Relaxed crystal structures

BaNb2O3 (I4/mmm), relaxed in r2SCAN:
{"group": "I4/mmm", "cell": {"a": 4.128, "c": 21.775}, "sites": [["Ba", "4e", 0, 0, 0.3135], ["Nb", "4c", 0, 0.5, 0], ["Nb", "4e", 0, 0, 0.0951], ["O", "8g", 0, 0.5, 0.0979], ["O", "4e", 0, 0, 0.1923]]}

Ba2Nb4O6N (I4/mmm), relaxed in r2SCAN:
{"group": "I4/mmm", "cell": {"a": 4.183, "c": 21.578}, "sites": [["Ba", "4e", 0, 0, 0.3146], ["Nb", "4c", 0, 0.5, 0], ["Nb", "4e", 0, 0, 0.096], ["O", "8g", 0, 0.5, 0.0998], ["O", "4e", 0, 0, 0.1919], ["N", "2b", 0, 0, 0.5]]}

Ba2MgNb4O9 (P4/mmm), relaxed in r2SCAN:
{"group": "P4/mmm", "cell": {"a": 4.116, "c": 12.948}, "sites": [["Mg", "1a", 0, 0, 0], ["O", "2f", 0, 0.5, 0], ["Ba", "2h", 0.5, 0.5, 0.1336], ["O", "2g", 0, 0, 0.1812], ["Nb", "2g", 0, 0, 0.3247], ["O", "4i", 0, 0.5, 0.335], ["Nb", "2e", 0, 0.5, 0.5], ["O", "1d", 0.5, 0.5, 0.5]]}

Ba2Nb5HO9 (P4/mmm), relaxed in r2SCAN:
{"group": "P4/mmm", "cell": {"a": 4.191, "c": 12.232}, "sites": [["Nb", "1a", 0, 0, 0], ["O", "2f", 0, 0.5, 0], ["Ba", "2h", 0.5, 0.5, 0.1661], ["O", "2g", 0, 0, 0.1612], ["Nb", "2g", 0, 0, 0.334], ["O", "4i", 0, 0.5, 0.3267], ["Nb", "2e", 0, 0.5, 0.5], ["O", "1d", 0.5, 0.5, 0.5], ["H", "1b", 0, 0, 0.5]]}

Ba3Nb8HO13 (Cmmm), relaxed in r2SCAN:
{"group": "Cmmm", "cell": {"a": 5.932, "b": 37.971, "c": 5.931}, "sites": [["Ba", "2b", 0.5, 0, 0], ["Ba", "2d", 0, 0, 0.5], ["Ba", "4i", 0, 0.2864, 0], ["Ba", "4j", 0, 0.2138, 0.5], ["Nb", "4i", 0, 0.0545, 0], ["Nb", "4j", 0, 0.445, 0.5], ["Nb", "4i", 0, 0.1628, 0], ["Nb", "4j", 0, 0.3378, 0.5], ["Nb", "16r", 0.2507, 0.1083, 0.2507], ["O", "2a", 0, 0, 0], ["O", "2c", 0.5, 0, 0.5], ["O", "16r", 0.2502, 0.0527, 0.2502], ["O", "16r", 0.2502, 0.1642, 0.2502], ["O", "4i", 0, 0.3916, 0], ["O", "4j", 0, 0.1084, 0.5], ["O", "4i", 0, 0.2174, 0], ["O", "4j", 0, 0.2826, 0.5], ["H", "4i", 0, 0.1085, 0]]}

Ba4Nb9HO16 (Cmmm), relaxed in r2SCAN:
{"group": "Cmmm", "cell": {"a": 5.921, "b": 46.025, "c": 5.92}, "sites": [["Nb", "2a", 0, 0, 0], ["Nb", "2c", 0.5, 0, 0.5], ["O", "8o", 0.2498, 0, 0.2498], ["O", "4i", 0, 0.0428, 0], ["O", "4j", 0, 0.4573, 0.5], ["Ba", "4i", 0, 0.4554, 0], ["Ba", "4j", 0, 0.0446, 0.5], ["Nb", "4i", 0, 0.089, 0], ["Nb", "4j", 0, 0.4105, 0.5], ["O", "16r", 0.2502, 0.087, 0.2502], ["Nb", "16r", 0.2509, 0.133, 0.2509], ["O", "4i", 0, 0.3672, 0], ["O", "4j", 0, 0.1328, 0.5], ["H", "4i", 0, 0.1332, 0], ["Nb", "4i", 0, 0.1779, 0], ["Nb", "4j", 0, 0.3226, 0.5], ["O", "16r", 0.2502, 0.179, 0.2502], ["O", "4i", 0, 0.2231, 0], ["O", "4j", 0, 0.2769, 0.5], ["Ba", "4i", 0, 0.28, 0], ["Ba", "4j", 0, 0.2201, 0.5]]}

RaNb2O3 (I4/mmm), relaxed in r2SCAN:
{"group": "I4/mmm", "cell": {"a": 4.157, "c": 22.228}, "sites": [["Ra", "4e", 0, 0, 0.3144], ["Nb", "4c", 0, 0.5, 0], ["Nb", "4e", 0, 0, 0.0924], ["O", "8g", 0, 0.5, 0.0953], ["O", "4e", 0, 0, 0.1881]]}

Ba4Nb9HO16 (P4/nmm), relaxed in r2SCAN:
{"group": "P4/nmm", "origin": 2, "cell": {"a": 4.188, "c": 46.006}, "sites": [["Nb", "2c", 0.25, 0.25, 0.2496], ["O", "4f", 0.75, 0.25, 0.25], ["O", "2c", 0.25, 0.25, 0.2929], ["Ba", "2c", 0.25, 0.25, 0.7061], ["Nb", "2c", 0.25, 0.25, 0.3387], ["O", "4f", 0.75, 0.25, 0.3368], ["Nb", "4f", 0.75, 0.25, 0.3829], ["O", "2c", 0.25, 0.25, 0.6173], ["H", "2c", 0.25, 0.25, 0.3832], ["Nb", "2c", 0.25, 0.25, 0.4278], ["O", "4f", 0.75, 0.25, 0.4291], ["O", "2c", 0.25, 0.25, 0.4731], ["Ba", "2c", 0.25, 0.25, 0.53], ["O", "2c", 0.25, 0.25, 0.2072], ["Ba", "2c", 0.25, 0.25, 0.7952], ["Nb", "2c", 0.25, 0.25, 0.1601], ["O", "4f", 0.75, 0.25, 0.163], ["Nb", "4f", 0.75, 0.25, 0.1169], ["O", "2c", 0.25, 0.25, 0.883], ["Nb", "2c", 0.25, 0.25, 0.0726], ["O", "4f", 0.75, 0.25, 0.071], ["O", "2c", 0.25, 0.25, 0.027], ["Ba", "2c", 0.25, 0.25, 0.9701]]}
